Relaxed surfaces of Zr3Si2 (P4/mbm)

Miller indices refer to the conventional cell with roughly a = 7.0 Å, c = 3.7 Å. A slab's termination, or an adsorbate's site, needn't be the most stable one. Unless it was free, the lattice is the bulk crystal's, which may come from another functional.

A (211) slab (40 Si and 60 Zr atoms), relaxed in PBEsol:
100
Lattice="10.1588 0 0 -4.9051 15.003 0 0 0 26.9424" pbc="T T F"
Zr 0.192 0.061 7.747
Si 7.132 6.879 8.319
Si -0.435 14.403 8.304
Si 3.181 3.149 8.408
Zr -0.344 6.487 8.443
Si 5.8 10.654 8.383
Zr 2.259 13.971 8.434
Zr 7.696 4.218 8.698
Zr 4.823 5.409 8.735
Zr 0.185 11.716 8.721
Zr -2.733 12.905 8.724
Si 8.27 1.455 8.859
Zr 0.413 2.941 8.906
Si 0.681 8.993 8.907
Zr 3.032 10.423 8.864
Si 4.632 12.707 8.896
Si 2.036 5.166 8.967
Zr 5.496 1.886 9.167
Zr -2.062 9.386 9.178
Zr 2.545 0.849 9.734
Zr 5.288 8.379 9.835
Zr 2.346 7.35 10.565
Zr 4.961 14.828 10.657
Si 7.107 0.273 10.781
Si 5.884 4.012 10.799
Si -0.425 7.791 10.786
Si -1.668 11.515 10.807
Zr 7.433 6.334 11.034
Zr -0.109 13.843 11.029
Zr 0.183 5.048 11.086
Zr 5.707 11.278 11.146
Zr 2.781 12.537 11.068
Zr 3.11 3.749 11.173
Si 0.804 2.31 11.434
Si 4.658 6.08 11.351
Si 3.425 9.821 11.394
Si -2.866 13.584 11.371
Zr 8.183 2.735 11.476
Zr 0.639 10.25 11.48
Zr 5.256 1.727 12.306
Zr -2.288 9.227 12.297
Zr 4.969 8.191 13.049
Zr 2.357 0.691 13.07
Si 2.199 8.601 13.114
Si 9.742 1.108 13.159
Si 8.481 4.871 13.168
Si 0.941 12.377 13.168
Zr -0.107 7.174 13.411
Zr 2.524 14.673 13.418
Zr 5.71 4.621 13.532
Zr 2.801 5.898 13.471
Zr -1.827 12.126 13.525
Zr 5.428 13.399 13.471
Si 3.403 3.195 13.829
Si 7.28 6.924 13.774
Si 6.019 10.687 13.783
Si -0.244 14.421 13.775
Zr 0.633 3.604 13.893
Zr 3.246 11.104 13.872
Zr 7.89 2.569 14.646
Zr 0.347 10.068 14.637
Zr 4.963 1.546 15.463
Si 2.177 1.974 15.548
Zr -2.581 9.061 15.466
Si 4.798 9.485 15.509
Si 0.944 5.715 15.591
Si 3.563 13.214 15.572
Zr -0.105 0.518 15.796
Zr 2.493 8.046 15.769
Zr 8.328 5.461 15.909
Zr 5.42 6.748 15.856
Zr 0.806 12.956 15.913
Zr -2.084 14.262 15.875
Si 7.27 0.281 16.136
Si -0.282 7.783 16.143
Si 6.027 4.005 16.157
Si -1.504 11.522 16.162
Zr 5.895 11.97 16.285
Zr 3.256 4.446 16.377
Zr 0.314 3.417 17.107
Zr 3.057 10.947 17.208
Zr 7.664 2.41 17.765
Zr 0.106 9.909 17.776
Si 4.922 2.802 18.035
Si 3.567 6.63 17.976
Zr 5.19 8.855 18.037
Si -3.935 14.092 18.046
Zr 2.571 1.372 18.079
Si -2.668 10.341 18.083
Zr 5.418 0.08 18.221
Zr 0.779 6.386 18.208
Zr -2.093 7.578 18.245
Zr 3.43 13.893 18.218
Zr 5.947 5.308 18.499
Si 2.422 8.646 18.534
Zr -1.562 12.827 18.508
Si -0.197 1.142 18.56
Si -1.529 4.917 18.624
Si 1.132 12.395 18.638
Zr 5.41 11.734 19.195

A (310) slab (20 Si and 30 Zr atoms), relaxed in PBEsol:
50
Lattice="3.6528 0 0 0 22.3226 0 0 0 25.0687" pbc="T T F"
Si 0 19.947 7.626
Zr 1.826 13.119 7.763
Zr 1.826 9.299 7.87
Si 0 7.299 8.032
Si 0 1.63 8.106
Zr 0 15.61 8.074
Zr 0 4.451 8.169
Zr 1.826 21.843 8.365
Zr 1.826 18.198 8.538
Si 0 11.192 8.609
Si 0 13.404 9.737
Zr 1.826 6.347 9.836
Zr 1.826 2.675 9.945
Si 0 0.557 10.265
Zr 0 8.952 10.294
Si 0 17.26 10.319
Zr 0 20.067 10.353
Zr 1.826 15.19 10.636
Zr 1.826 11.53 10.721
Si 0 4.48 10.868
Si 0 6.685 11.946
Zr 1.826 21.986 12.096
Zr 1.826 18.274 12.204
Zr 0 2.232 12.534
Si 0 10.61 12.549
Zr 0 13.394 12.534
Si 0 16.177 12.52
Zr 1.826 8.513 12.865
Zr 1.826 4.801 12.972
Si 0 20.102 13.123
Si 0 22.307 14.201
Zr 1.826 15.258 14.348
Zr 1.826 11.597 14.433
Zr 0 6.72 14.716
Si 0 3.907 14.804
Si 0 9.527 14.75
Zr 0 17.835 14.774
Zr 1.826 1.79 15.123
Zr 1.826 20.44 15.233
Si 0 13.383 15.332
Zr 1.826 8.589 16.531
Si 0 15.595 16.46
Zr 1.826 4.944 16.704
Zr 0 0.013 16.9
Si 0 2.835 16.962
Zr 0 11.177 16.995
Si 0 19.488 17.037
Zr 1.826 17.488 17.198
Zr 1.826 13.669 17.306
Si 0 6.841 17.442

A (201) slab (20 Si and 30 Zr atoms), relaxed in PBEsol:
50
Lattice="7.059 0 0 0 10.1588 0 0 0 26.3952" pbc="T T F"
Si 4.432 3.2 7.514
Si 6.156 8.28 7.514
Zr 4.826 0.409 7.882
Zr 5.762 5.489 7.882
Zr 7.025 2.602 8.129
Zr 3.564 7.682 8.129
Si 2.662 1.996 8.629
Zr 2.327 4.762 8.576
Si 0.867 7.076 8.629
Zr 1.203 9.841 8.576
Si 6.21 0.806 10.072
Si 4.379 5.885 10.072
Zr 4.741 3.084 10.297
Zr 5.848 8.163 10.297
Zr 3.527 0.151 10.634
Zr 0.002 5.231 10.634
Zr 1.255 2.35 11.024
Zr 2.274 7.429 11.024
Si 2.659 4.663 11.29
Si 0.87 9.742 11.29
Si 6.2 3.403 12.577
Si 4.388 8.482 12.577
Zr 5.833 0.628 12.825
Zr 4.756 5.708 12.825
Zr 3.53 2.801 13.198
Zr 0 7.881 13.198
Zr 1.226 4.974 13.571
Zr 2.303 10.054 13.571
Si 0.859 2.2 13.818
Si 2.671 7.279 13.818
Si 4.4 0.939 15.105
Si 6.189 6.019 15.105
Zr 5.804 3.253 15.371
Zr 4.785 8.332 15.371
Zr 7.057 0.372 15.761
Zr 3.532 5.451 15.761
Zr 2.318 2.519 16.098
Zr 1.211 7.598 16.098
Si 0.849 4.796 16.323
Si 2.68 9.876 16.323
Zr 4.732 0.841 17.819
Si 4.397 3.606 17.767
Zr 5.856 5.92 17.819
Si 6.192 8.685 17.767
Zr 0.034 3 18.266
Zr 3.495 8.079 18.266
Zr 1.297 0.113 18.513
Zr 2.233 5.193 18.513
Si 2.627 2.402 18.881
Si 0.903 7.481 18.881

A (211) slab (20 Si and 30 Zr atoms), relaxed in PBEsol with the first 17 atoms held:
50
Lattice="7.9481 0 0 -3.3575 9.5879 0 0 0 26.1647" pbc="T T F"
Zr 2.912 6.586 11.499
Zr 4.844 4.179 12.277
Si 5.358 1.425 12.376
Si -1.134 8.588 12.401
Zr 4.114 9.305 12.638
Zr -0.223 2.89 12.693
Zr 0.031 6.063 12.749
Si 2.145 4.355 13.011
Si 5.279 6.779 12.986
Zr 2.658 1.601 13.11
Zr 1.233 8.782 13.888
Zr 3.166 6.374 14.665
Si 0.544 1.196 14.79
Si 3.679 3.62 14.765
Zr 5.793 1.912 15.027
Zr 6.047 5.085 15.082
Zr -1.648 8.258 15.137
Si 5.376 6.653 7.538
Si 2.243 4.147 7.63
Zr -3.1 9.316 7.661
Zr -0.245 8.082 7.934
Zr -0.432 4.935 7.961
Zr 3.398 1.622 8.093
Si 2.152 9.456 8.141
Si 0.749 2.382 8.191
Zr 2.678 6.735 8.393
Zr 4.564 4.419 9.063
Zr 6.511 1.979 9.796
Si 0.539 6.412 10.021
Si 3.651 8.806 10.005
Zr 1.456 0.682 10.303
Zr -2.162 7.115 10.254
Zr 1.695 3.871 10.382
Si 3.82 2.185 10.632
Si -1.009 4.581 10.582
Zr 0.975 9.006 10.713
Si 0.479 6.552 15.386
Si 3.596 8.955 15.369
Zr 0.973 3.803 15.509
Zr 2.869 1.468 16.442
Zr 1.463 8.604 17.002
Si -1.122 3.396 17.27
Zr 4.161 4.178 17.285
Si 1.988 5.85 17.301
Zr -0.029 0.829 17.447
Zr 4.409 7.303 17.463
Zr -0.735 6.065 17.73
Si 5.251 1.618 17.786
Si -1.213 8.754 17.86
Zr 1.367 3.429 18.421

A (210) slab (32 Si and 48 Zr atoms), relaxed in PBEsol:
80
Lattice="3.6528 0 0 0 31.5689 0 0 0 27.7734" pbc="T T F"
Zr 1.826 0.678 7.683
Zr 0 3.191 7.676
Zr 1.826 5.633 7.852
Zr 1.826 12.623 8.322
Zr 1.826 28.485 8.261
Si 0 26.529 8.667
Si 0 10.669 8.795
Si 0 14.538 8.773
Si 0 30.456 8.766
Zr 0 7.818 9.165
Zr 0 23.709 9.183
Si 0 16.886 9.526
Si 0 20.901 9.507
Si 0 1.222 9.6
Si 0 5.109 9.671
Zr 1.826 18.856 10.054
Zr 1.826 3.102 10.264
Zr 1.826 25.808 10.572
Zr 1.826 9.982 10.704
Zr 1.826 15.209 10.74
Zr 0 28.455 10.714
Zr 0 12.588 10.823
Zr 1.826 31.072 10.82
Zr 1.826 22.181 11.184
Zr 1.826 6.373 11.349
Si 0 20.123 11.79
Si 0 24.096 11.845
Si 0 4.353 11.995
Si 0 8.282 11.952
Zr 0 17.357 12.281
Zr 0 1.577 12.381
Si 0 26.423 12.627
Si 0 10.591 12.748
Si 0 14.59 12.714
Si 0 30.391 12.74
Zr 1.826 28.34 13.31
Zr 1.826 12.538 13.374
Zr 1.826 19.524 13.745
Zr 0 22.089 13.807
Zr 1.826 3.717 13.905
Zr 1.826 24.695 13.869
Zr 0 6.323 13.967
Zr 1.826 8.888 14.029
Zr 1.826 15.874 14.399
Zr 1.826 0.072 14.464
Si 0 17.821 15.025
Si 0 29.59 15.033
Si 0 1.989 15.146
Si 0 13.822 15.059
Zr 0 26.835 15.393
Zr 0 11.055 15.493
Si 0 20.13 15.821
Si 0 24.059 15.779
Si 0 4.316 15.928
Si 0 8.289 15.983
Zr 1.826 22.039 16.424
Zr 1.826 6.231 16.59
Zr 1.826 13.203 17.033
Zr 0 15.824 16.95
Zr 1.826 28.909 16.953
Zr 1.826 18.43 17.069
Zr 0 31.526 17.059
Zr 1.826 2.604 17.201
Zr 1.826 25.31 17.509
Zr 1.826 9.556 17.719
Si 0 23.303 18.102
Si 0 11.526 18.247
Si 0 27.19 18.174
Si 0 7.511 18.267
Zr 0 4.703 18.591
Zr 0 20.594 18.608
Si 0 13.874 19
Si 0 17.743 18.978
Si 0 29.525 19.008
Si 0 1.883 19.106
Zr 1.826 15.789 19.451
Zr 1.826 31.496 19.513
Zr 1.826 22.779 19.921
Zr 0 25.221 20.097
Zr 1.826 27.734 20.09

A (221) slab (24 Si and 36 Zr atoms), relaxed in PBEsol with the first 22 atoms held:
60
Lattice="9.983 0 0 4.9915 8.8479 0 0 0 26.7624" pbc="T T F"
Si 2.496 2.497 11.02
Zr 7.487 4.298 11.621
Si 6.266 1.808 12.028
Si 8.709 1.808 12.028
Zr 4.991 6.232 12.028
Zr 9.983 6.232 12.028
Zr 12.479 8.166 12.435
Si 2.496 1.119 13.037
Zr 4.236 3.316 13.059
Zr 10.738 3.316 13.059
Si 12.479 5.513 13.08
Zr 7.487 7.314 13.682
Zr 4.991 0.4 14.089
Zr 9.983 0.4 14.089
Si 6.266 4.824 14.089
Si 8.709 4.824 14.089
Zr 7.487 2.334 14.496
Si 2.496 4.135 15.098
Zr 4.236 6.332 15.119
Zr 10.738 6.332 15.119
Si 12.479 8.529 15.141
Zr 2.496 1.482 15.743
Zr 12.479 7.06 7.667
Si 3.681 4.59 7.915
Si 11.293 4.59 7.915
Zr 5.091 0.329 8.048
Zr 9.883 0.329 8.048
Zr 2.496 2.126 8.431
Si 7.487 8.256 8.738
Si 7.487 3.976 8.849
Zr 5.7 6.127 8.944
Zr 9.275 6.127 8.944
Zr 7.487 1.256 9.62
Zr 5.011 3.141 9.827
Zr 9.963 3.141 9.827
Si 11.242 7.634 9.989
Si 13.715 7.634 9.989
Zr 12.479 5.157 10.408
Si 7.487 6.941 10.939
Zr 0.773 0.292 10.97
Zr 4.219 0.292 10.97
Zr 4.978 3.439 16.134
Zr 9.997 3.439 16.134
Si 6.254 7.825 16.159
Si 8.72 7.825 16.159
Zr 7.487 5.36 16.553
Si 7.487 2.722 17.125
Zr 5.727 0.535 17.197
Zr 9.247 0.535 17.197
Si 12.479 7.173 17.274
Zr 12.479 4.505 17.701
Si 1.291 2.062 18.22
Si 3.7 2.062 18.22
Zr 5.018 6.426 18.231
Zr 9.957 6.426 18.231
Zr 7.487 8.369 18.501
Si 7.487 1.453 19.118
Zr 5.834 3.57 19.064
Zr 9.141 3.57 19.064
Si 7.487 5.749 19.317

A (111) slab (32 Si and 48 Zr atoms), relaxed in PBEsol:
80
Lattice="7.9481 0 0 -3.3575 15.5376 0 0 0 26.7911" pbc="T T F"
Si 3.746 1.671 7.571
Si -1.049 15.407 7.573
Zr 1.169 2.278 8.079
Zr -0.554 10.05 8.13
Si 6.996 4.014 8.189
Si 5.308 11.714 8.205
Zr 6.208 1.405 8.933
Zr -0.246 13.015 8.911
Zr 4.334 3.85 8.992
Zr 1.39 5.265 8.983
Zr 4.611 9.15 8.959
Zr -3.048 14.36 8.985
Zr -1.412 6.579 9.056
Zr 2.694 11.619 9.052
Si 3.799 6.54 9.585
Si 2.178 14.29 9.603
Zr 3.397 0.474 10.082
Zr 1.678 8.262 10.078
Si 0.664 1.083 10.452
Si 2.212 3.01 10.466
Si -1.018 8.853 10.47
Si 0.539 10.782 10.453
Zr -0.501 3.613 10.919
Zr -2.172 11.373 10.907
Si 5.324 5.309 11.166
Si 3.669 13.089 11.161
Zr 6.503 0.185 11.905
Zr 4.585 2.708 11.923
Zr 2.644 5.262 11.908
Zr -0.223 6.595 11.912
Zr 4.813 7.947 11.901
Zr 2.909 10.473 11.914
Zr 0.981 13.039 11.9
Zr -1.896 14.369 11.925
Si 3.814 0.131 12.703
Si 2.13 7.9 12.692
Zr 1.697 1.831 12.963
Zr 0.029 9.605 12.96
Si 6.946 2.431 13.401
Si 0.544 4.343 13.4
Si 5.28 10.2 13.391
Si -1.122 12.111 13.39
Zr 5.795 4.938 13.831
Zr 4.127 12.711 13.828
Si 3.694 6.643 14.099
Si 2.01 14.411 14.088
Zr 7.72 0.173 14.866
Zr 4.842 1.504 14.891
Zr 2.915 4.069 14.877
Zr 1.011 6.595 14.89
Zr 6.047 7.948 14.879
Zr 3.18 9.281 14.883
Zr 1.239 11.835 14.868
Zr -0.679 14.358 14.886
Si 2.155 1.453 15.63
Si 0.5 9.234 15.625
Zr 0.047 3.169 15.884
Zr -1.623 10.929 15.872
Si 5.285 3.761 16.338
Si -1.107 5.689 16.321
Si 3.612 11.533 16.325
Si -2.788 13.46 16.339
Zr 4.145 6.28 16.713
Zr 2.427 14.068 16.709
Si 3.646 0.253 17.188
Si 2.025 8.003 17.206
Zr 3.13 2.923 17.739
Zr -0.713 7.964 17.735
Zr 0.924 0.182 17.806
Zr 1.213 5.392 17.832
Zr 4.434 9.278 17.808
Zr 1.49 10.692 17.799
Zr 6.07 1.528 17.881
Zr -0.384 13.138 17.859
Si 0.516 2.828 18.586
Si -1.172 10.528 18.602
Zr 6.378 4.493 18.661
Zr 4.655 12.265 18.712
Si 2.078 12.871 19.22
Si 3.515 14.673 19.218

A (210) slab (16 Si and 24 Zr atoms), relaxed in PBEsol with the first 16 atoms held:
40
Lattice="3.6528 0 0 0 15.7844 0 0 0 27.15" pbc="T T F"
Zr 1.826 6.387 11.28
Si 0 4.349 11.889
Si 0 8.312 11.922
Zr 0 1.578 12.308
Si 0 10.63 12.695
Si 0 14.592 12.728
Zr 1.826 12.555 13.336
Zr 1.826 3.707 13.814
Zr 0 6.314 13.887
Zr 1.826 8.92 13.96
Zr 1.826 0.073 14.437
Si 0 13.82 15.046
Si 0 1.998 15.079
Zr 0 11.049 15.465
Si 0 4.316 15.851
Si 0 8.279 15.885
Zr 1.826 0.628 7.636
Zr 0 3.169 7.609
Zr 1.826 5.639 7.774
Zr 1.826 12.642 8.283
Si 0 10.694 8.733
Si 0 14.629 8.75
Zr 0 7.84 9.111
Si 0 1.195 9.543
Si 0 5.115 9.587
Zr 1.826 3.094 10.177
Zr 1.826 10.013 10.647
Zr 0 12.648 10.735
Zr 1.826 15.267 10.797
Zr 1.826 6.228 16.499
Zr 0 0.008 16.981
Zr 1.826 13.174 17.024
Zr 1.826 2.62 17.131
Zr 1.826 9.531 17.649
Si 0 7.498 18.176
Si 0 11.487 18.217
Zr 0 4.717 18.517
Si 0 1.904 19.04
Si 0 13.817 18.999
Zr 1.826 15.727 19.474

A (100) slab (16 Si and 24 Zr atoms), relaxed in PBEsol:
40
Lattice="3.6528 0 0 0 14.118 0 0 0 29.118" pbc="T T F"
Zr 0 0.001 7.657
Si 0 4.271 8.44
Si 0 11.448 8.383
Zr 1.826 2.31 8.752
Zr 1.826 9.513 8.824
Zr 1.826 5.818 9.716
Zr 1.826 12.91 9.8
Si 0 7.965 10.114
Si 0 0.872 10.175
Zr 0 10.594 11.049
Zr 0 3.513 11.07
Si 0 6.198 11.831
Si 0 13.258 11.92
Zr 1.826 8.287 12.231
Zr 1.826 1.234 12.265
Zr 1.826 4.77 13.304
Zr 1.826 11.833 13.349
Si 0 2.658 13.712
Si 0 9.724 13.688
Zr 0 7.063 14.522
Zr 0 14.114 14.597
Si 0 4.401 15.406
Si 0 11.453 15.43
Zr 1.826 2.289 15.814
Zr 1.826 9.344 15.769
Zr 1.826 5.825 16.853
Zr 1.826 12.89 16.887
Si 0 7.919 17.198
Si 0 0.861 17.287
Zr 0 3.546 18.048
Zr 0 10.583 18.069
Si 0 6.187 18.943
Si 0 13.212 19.004
Zr 1.826 8.267 19.318
Zr 1.826 1.241 19.402
Zr 1.826 11.664 20.294
Zr 1.826 4.749 20.366
Si 0 2.788 20.678
Si 0 9.729 20.736
Zr 0 7.059 21.461

A (320) slab (24 Si and 36 Zr atoms), relaxed in PBEsol with the first 22 atoms held:
60
Lattice="3.6528 0 0 0 25.4516 0 0 0 26.4055" pbc="T T F"
Zr 1.826 4.167 11.074
Zr 0 18.599 11.416
Zr 1.826 7.58 11.757
Zr 1.826 0.638 12.144
Si 0 9.57 12.155
Si 0 15.902 12.176
Zr 0 23.494 12.395
Si 0 5.634 12.614
Si 0 11.966 12.634
Zr 1.826 20.898 12.645
Zr 1.826 13.956 13.032
Zr 0 2.937 13.373
Zr 1.826 17.369 13.715
Si 0 0.24 14.133
Zr 1.826 10.427 14.101
Si 0 19.359 14.113
Zr 0 7.831 14.352
Zr 1.826 5.236 14.603
Si 0 15.423 14.571
Si 0 21.755 14.592
Zr 1.826 23.745 14.99
Zr 0 12.726 15.331
Zr 0 24.558 7.651
Zr 1.826 13.45 8.021
Si 0 15.412 8.25
Si 0 21.819 8.294
Zr 1.826 6.397 8.357
Zr 0 3.931 8.511
Si 0 11.556 8.713
Si 0 17.825 8.733
Zr 1.826 1.31 8.797
Zr 1.826 19.85 9.038
Zr 0 8.746 9.426
Zr 1.826 23.268 9.791
Zr 1.826 16.298 10.138
Si 0 6.101 10.231
Si 0 25.248 10.215
Zr 0 13.707 10.5
Si 0 21.294 10.645
Si 0 2.198 10.666
Zr 1.826 11.097 10.689
Zr 1.826 1.702 15.667
Si 0 3.672 16.057
Si 0 10.053 16.07
Zr 1.826 20.231 16.059
Zr 0 17.621 16.247
Si 0 25.217 16.508
Si 0 6.069 16.561
Zr 1.826 15.045 16.609
Zr 1.826 8.1 16.966
Zr 0 22.578 17.322
Zr 1.826 11.503 17.691
Zr 1.826 4.449 17.887
Si 0 13.521 18.006
Si 0 19.772 18.034
Zr 0 1.94 18.22
Si 0 9.577 18.375
Zr 1.826 24.922 18.376
Si 0 15.924 18.502
Zr 1.826 17.885 18.73

A (001) slab (12 Si and 18 Zr atoms), relaxed in PBEsol with the first 10 atoms held:
30
Lattice="7.059 0 0 0 7.059 0 0 0 24.132" pbc="T T F"
Zr 0 0 11.153
Si 4.393 0.864 11.153
Si 0.864 2.666 11.153
Zr 3.53 3.53 11.153
Si 6.195 4.393 11.153
Si 2.666 6.195 11.153
Zr 2.299 1.231 12.979
Zr 5.828 2.299 12.979
Zr 1.231 4.76 12.979
Zr 4.76 5.828 12.979
Zr 0 0 7.482
Si 4.367 0.837 7.525
Si 0.837 2.692 7.525
Zr 3.53 3.53 7.482
Si 6.222 4.367 7.525
Si 2.692 6.222 7.525
Zr 2.29 1.24 9.322
Zr 5.819 2.29 9.322
Zr 1.24 4.769 9.322
Zr 4.769 5.819 9.322
Zr 0 0 14.787
Si 4.394 0.864 14.812
Si 0.864 2.666 14.812
Zr 3.53 3.53 14.787
Si 6.195 4.394 14.812
Si 2.666 6.195 14.812
Zr 2.304 1.226 16.522
Zr 5.833 2.304 16.522
Zr 1.226 4.755 16.522
Zr 4.755 5.833 16.522
